Relaxed structures from a DFT study of I on Se's site in free-standing monolayer 1T-PtSe2

They can include metastable forms and reference structures, such as a clean host or a free molecule. Learned potentials proposed many of the starting structures, and made any amorphous part.

A slab (IPt25Se49, charge -1, net moment 2 μB), relaxed in HSE06:
75
Lattice="18.4601 0 0 -9.23 15.9869 0 0 0 19" pbc="T T F"
Se 3.812 4.324 7.711
Se 14.657 4.324 7.713
Se 5.512 1.056 7.822
Se 9.234 1.069 7.783
Se 12.957 1.057 7.823
Se 7.404 4.27 7.762
Se 11.065 4.27 7.763
Se -1.842 7.452 7.777
Se 1.85 7.452 7.776
Se 5.558 7.477 7.759
Se 9.234 7.476 7.763
Se 12.911 7.476 7.76
Se -3.695 10.666 7.78
Se 0.004 10.658 7.771
Se 3.703 10.666 7.778
Se 7.4 10.673 7.784
Se 11.069 10.673 7.785
Se -5.545 13.869 7.843
Se -1.849 13.855 7.788
Se 1.857 13.855 7.788
Se 5.553 13.869 7.843
Se 0.003 4.203 7.892
Se 9.234 13.935 7.905
Se 1.786 1.043 7.983
Se 16.681 1.043 7.985
Pt 7.388 0 9.093
Pt 11.08 0 9.093
Pt 5.558 3.207 9.081
Pt 9.234 3.199 9.082
Pt 12.91 3.207 9.083
Pt 0.004 6.39 9.096
Pt 3.712 6.403 9.063
Pt 7.393 6.401 9.065
Pt 11.075 6.401 9.066
Pt 14.756 6.403 9.065
Pt -5.537 9.597 9.08
Pt -1.842 9.589 9.073
Pt 1.85 9.589 9.072
Pt 5.545 9.597 9.079
Pt 9.234 9.595 9.087
Pt -7.374 12.784 9.139
Pt -3.684 12.788 9.105
Pt 0.004 12.787 9.081
Pt 3.691 12.788 9.104
Pt 7.382 12.784 9.138
Pt 1.882 3.213 9.152
Pt 16.586 3.212 9.155
Pt -5.531 15.984 9.181
Pt 5.539 15.984 9.182
Pt 9.234 15.934 9.346
Se 7.393 2.129 10.397
Se 11.074 2.129 10.398
Se 3.739 2.168 10.427
Se 14.728 2.167 10.429
Se 5.555 5.341 10.37
Se 9.234 5.333 10.372
Se 12.913 5.34 10.371
Se -1.87 5.357 10.384
Se 1.879 5.356 10.382
Se -3.687 8.531 10.377
Se 0.004 8.54 10.378
Se 3.695 8.53 10.376
Se 7.386 8.525 10.379
Se 11.082 8.525 10.38
Se -5.521 11.71 10.409
Se -1.833 11.715 10.386
Se 1.841 11.715 10.385
Se 5.529 11.71 10.408
Se 9.234 11.701 10.427
Se -3.65 14.908 10.427
Se 0.004 14.918 10.385
Se 3.658 14.907 10.428
Se 7.324 14.85 10.528
Se -7.316 14.85 10.528
I 0.003 1.828 11.289

A slab (IPt25Se49, charge +1), relaxed in rev-vdW-DF2:
75
Lattice="18.5935 0 0 -9.2967 16.1024 0 0 0 19" pbc="T T F"
Se 9.297 1.062 7.94
Se 7.424 4.287 7.917
Se 11.169 4.287 7.917
Se 5.566 7.507 7.917
Se 9.297 7.515 7.898
Se 13.028 7.507 7.917
Se -3.709 10.741 7.94
Se 3.709 10.741 7.94
Se 7.438 10.751 7.918
Se 11.155 10.75 7.917
Se 5.561 1.061 7.973
Se 13.032 1.061 7.973
Se 3.66 4.26 8.009
Se 14.934 4.26 8.01
Se -1.84 7.506 7.973
Se 1.84 7.506 7.972
Se 0 10.736 7.963
Se -5.576 13.976 7.974
Se -1.858 13.955 7.963
Se 1.858 13.955 7.963
Se 5.576 13.976 7.974
Se 9.297 14.025 8.012
Se 1.84 1.084 8.076
Se 16.753 1.084 8.076
Se -0.001 4.272 8.076
Pt 9.297 3.222 9.245
Pt 7.439 6.442 9.234
Pt 11.154 6.442 9.234
Pt -5.579 9.661 9.245
Pt 5.58 9.661 9.245
Pt 9.297 9.66 9.235
Pt 7.44 -0.001 9.283
Pt 11.153 -0.001 9.283
Pt 5.584 3.223 9.276
Pt 13.01 3.224 9.277
Pt 3.724 6.444 9.276
Pt 14.869 6.444 9.277
Pt 0 6.451 9.339
Pt -1.86 9.664 9.283
Pt 1.86 9.664 9.283
Pt -3.717 12.88 9.283
Pt 0 12.882 9.288
Pt 3.717 12.88 9.284
Pt 7.437 12.876 9.278
Pt 11.156 12.876 9.278
Pt -5.57 16.098 9.34
Pt 5.57 16.098 9.34
Pt 1.895 3.241 9.407
Pt 16.698 3.241 9.408
Pt 9.297 16.062 9.409
Se 7.447 2.163 10.584
Se 11.146 2.163 10.585
Se 5.6 5.38 10.592
Se 9.297 5.376 10.56
Se 12.993 5.381 10.592
Se -3.738 8.589 10.585
Se 0 8.611 10.628
Se 3.738 8.589 10.584
Se 7.445 8.584 10.56
Se 11.149 8.584 10.56
Se -5.587 11.791 10.585
Se -1.864 11.806 10.609
Se 1.864 11.806 10.61
Se 5.587 11.791 10.586
Se 9.297 11.783 10.593
Se -3.698 15.017 10.628
Se 0 15.034 10.609
Se 3.698 15.017 10.629
Se 3.781 2.147 10.677
Se 14.812 2.146 10.677
Se -1.89 5.421 10.676
Se 1.89 5.422 10.676
Se -7.406 14.976 10.678
Se 7.406 14.976 10.678
I 0 2.147 11.102

A slab (IPt25Se49, net moment 1 μB), relaxed in rev-vdW-DF2:
75
Lattice="18.5935 0 0 -9.2967 16.1024 0 0 0 19" pbc="T T F"
Se 14.78 4.348 7.819
Se 5.56 1.061 7.949
Se 9.293 1.068 7.892
Se 13.038 1.063 7.902
Se 7.421 4.296 7.877
Se 11.142 4.297 7.857
Se -1.84 7.5 7.902
Se 1.856 7.503 7.924
Se 5.565 7.506 7.889
Se 9.284 7.522 7.862
Se 13.005 7.525 7.856
Se -3.716 10.742 7.891
Se 0.007 10.732 7.903
Se 3.716 10.737 7.896
Se 11.146 10.748 7.876
Se 7.438 10.75 7.888
Se -5.576 13.977 7.948
Se -1.857 13.954 7.912
Se 1.865 13.951 7.903
Se 5.586 13.964 7.924
Se 16.792 1.066 8.025
Se 0.035 4.248 8.025
Se 3.66 4.253 7.984
Se 9.303 14.026 7.982
Se 1.851 1.079 8.069
Pt 11.161 0.001 9.218
Pt 5.591 3.219 9.25
Pt 9.291 3.222 9.202
Pt 13.004 3.231 9.192
Pt 16.696 3.243 9.25
Pt 3.721 6.44 9.247
Pt 7.437 6.443 9.204
Pt 11.148 6.446 9.182
Pt 14.86 6.446 9.192
Pt -5.582 9.666 9.201
Pt -1.858 9.657 9.218
Pt 1.862 9.66 9.232
Pt 5.579 9.661 9.212
Pt 9.295 9.661 9.204
Pt -7.43 12.872 9.249
Pt -3.71 12.876 9.241
Pt 0.006 12.879 9.23
Pt 3.721 12.881 9.232
Pt 7.44 12.88 9.246
Pt -1.85 16.098 9.241
Pt 14.876 0 9.268
Pt 0 6.44 9.268
Pt -5.562 16.093 9.324
Pt 1.901 3.231 9.398
Pt 9.309 16.061 9.397
Se 11.156 2.156 10.529
Se 14.841 2.179 10.549
Se -1.904 5.381 10.549
Se 9.299 5.371 10.518
Se 12.998 5.378 10.512
Se -3.727 8.583 10.529
Se 3.732 8.591 10.547
Se 7.442 8.585 10.532
Se 11.154 8.584 10.517
Se 5.582 11.796 10.547
Se 7.453 2.15 10.557
Se 1.874 5.425 10.633
Se 5.6 5.375 10.562
Se -0.006 8.603 10.563
Se -5.573 11.793 10.556
Se -1.853 11.797 10.552
Se 1.864 11.806 10.556
Se 9.301 11.786 10.561
Se -3.68 15.007 10.596
Se 0.013 15.029 10.552
Se 3.703 15.027 10.563
Se 7.396 14.987 10.633
Se 3.8 2.14 10.664
Se -7.391 14.962 10.663
I 0.182 2.043 11.181

A slab (IPt25Se49, charge -1, net moment 2 μB), relaxed in r2SCAN+rVV10:
75
Lattice="18.4222 0 0 -9.2111 15.9541 0 0 0 19" pbc="T T F"
Se 3.785 4.307 7.736
Se 14.638 4.307 7.737
Se 5.499 1.052 7.833
Se 9.211 1.062 7.798
Se 12.923 1.052 7.833
Se 7.381 4.259 7.775
Se 11.041 4.259 7.775
Se -1.839 7.432 7.8
Se 1.839 7.432 7.8
Se 5.536 7.454 7.777
Se 9.211 7.456 7.778
Se 12.886 7.454 7.777
Se -3.689 10.64 7.8
Se 0 10.632 7.795
Se 3.689 10.64 7.8
Se 7.38 10.649 7.8
Se 11.042 10.648 7.799
Se -1.847 13.823 7.807
Se 1.847 13.823 7.807
Se 0 4.192 7.909
Se -5.536 13.836 7.855
Se 5.536 13.836 7.856
Se 9.211 13.898 7.914
Se 1.788 1.047 7.978
Se 16.634 1.047 7.979
Pt 5.539 3.196 9.118
Pt 9.211 3.19 9.115
Pt 12.883 3.196 9.119
Pt 0 6.373 9.143
Pt 3.696 6.384 9.108
Pt 7.373 6.384 9.102
Pt 11.05 6.384 9.102
Pt 14.726 6.384 9.109
Pt -5.53 9.575 9.119
Pt -1.842 9.566 9.117
Pt 1.842 9.566 9.117
Pt 5.53 9.575 9.119
Pt 9.211 9.572 9.124
Pt -3.68 12.759 9.143
Pt 0 12.758 9.125
Pt 3.68 12.759 9.144
Pt -1.842 15.951 9.13
Pt 1.842 15.951 9.13
Pt 1.875 3.202 9.191
Pt 16.547 3.202 9.192
Pt -7.364 12.754 9.173
Pt 7.364 12.754 9.173
Pt -5.523 15.949 9.21
Pt 5.523 15.949 9.211
Pt 9.211 15.912 9.351
Se 5.54 5.324 10.431
Se 9.211 5.318 10.428
Se 12.882 5.324 10.432
Se -3.685 8.506 10.44
Se 0 8.517 10.446
Se 3.685 8.506 10.44
Se 7.367 8.504 10.438
Se 11.055 8.504 10.438
Se -1.835 11.688 10.45
Se 0 14.887 10.447
Se 7.373 2.124 10.453
Se 11.05 2.124 10.453
Se 3.727 2.157 10.486
Se 14.695 2.157 10.488
Se -1.87 5.339 10.453
Se 1.87 5.339 10.452
Se -5.515 11.686 10.47
Se 1.835 11.688 10.45
Se 5.515 11.686 10.47
Se 9.211 11.675 10.483
Se -3.65 14.877 10.484
Se 3.65 14.876 10.485
Se -7.313 14.829 10.574
Se 7.314 14.829 10.574
I 0 1.894 11.264

A slab (IPt25Se49, charge -1, net moment 2 μB), relaxed in rev-vdW-DF2:
75
Lattice="18.5935 0 0 -9.2967 16.1024 0 0 0 19" pbc="T T F"
Se 9.297 1.073 7.83
Se 3.782 4.331 7.809
Se 7.441 4.301 7.81
Se 11.153 4.301 7.81
Se 14.811 4.331 7.81
Se -1.854 7.501 7.848
Se 1.854 7.501 7.848
Se 5.58 7.511 7.815
Se 9.297 7.519 7.809
Se 13.013 7.511 7.815
Se -3.722 10.736 7.838
Se 0 10.73 7.836
Se 3.722 10.736 7.838
Se 7.448 10.745 7.827
Se 11.145 10.745 7.827
Se -1.863 13.951 7.84
Se 1.863 13.951 7.84
Se 5.56 1.066 7.86
Se 13.034 1.066 7.86
Se -0.001 4.24 7.95
Se -5.585 13.961 7.877
Se 5.585 13.961 7.878
Se 9.297 13.996 7.921
Se 1.821 1.069 7.976
Se 16.772 1.069 7.976
Pt 9.297 3.22 9.147
Pt 7.441 6.444 9.14
Pt 11.152 6.444 9.14
Pt 1.888 3.226 9.243
Pt 5.589 3.225 9.159
Pt 13.004 3.225 9.16
Pt 16.705 3.227 9.244
Pt 0 6.435 9.195
Pt 3.728 6.444 9.159
Pt 14.865 6.444 9.159
Pt -5.581 9.664 9.154
Pt -1.859 9.656 9.162
Pt 1.859 9.656 9.161
Pt 5.581 9.665 9.154
Pt 9.297 9.659 9.153
Pt -3.715 12.878 9.175
Pt 0 12.878 9.163
Pt 3.715 12.878 9.176
Pt 7.433 12.869 9.195
Pt 11.161 12.869 9.195
Pt -5.572 16.098 9.227
Pt -1.859 16.1 9.164
Pt 1.858 16.1 9.164
Pt 5.572 16.098 9.228
Pt 9.297 16.08 9.33
Se 7.439 2.144 10.487
Se 11.155 2.144 10.488
Se 3.761 2.163 10.527
Se 14.832 2.163 10.528
Se -1.886 5.392 10.511
Se 1.887 5.391 10.511
Se 5.594 5.374 10.477
Se 9.297 5.367 10.464
Se 12.999 5.374 10.478
Se -3.718 8.583 10.485
Se 0 8.598 10.496
Se 3.718 8.583 10.485
Se 7.437 8.585 10.472
Se 11.157 8.585 10.472
Se -5.57 11.803 10.505
Se -1.855 11.801 10.489
Se 1.854 11.801 10.49
Se 5.569 11.803 10.505
Se 9.297 11.785 10.509
Se -3.692 15.017 10.514
Se 0 15.027 10.484
Se 3.691 15.017 10.515
Se -7.398 14.985 10.577
Se 7.398 14.985 10.577
I 0 2.01 11.191
